Relaxed structures from a DFT study of gaseous CdS; name: cadmium monosulfide

They can include metastable forms and fragments. An ion may have rearranged or come apart. Learned potentials proposed many of the starting structures.

The neutral form of CdS (1 Cd and 1 S atoms, singlet), relaxed in ωB97X-D3(BJ):
2
pbc="F F F"
Cd 0.908 -0.205 -0.612
S -0.908 0.205 0.612

The cation of CdS (1 Cd and 1 S atoms, charge +1, doublet), relaxed in ωB97X-D3(BJ):
2
pbc="F F F"
Cd 0.934 -0.22 -0.649
S -0.934 0.22 0.649

The anion of CdS (1 Cd and 1 S atoms, charge -1, doublet), relaxed in ωB97X-D3(BJ):
2
pbc="F F F"
Cd 0.951 -0.185 -0.639
S -0.951 0.185 0.639
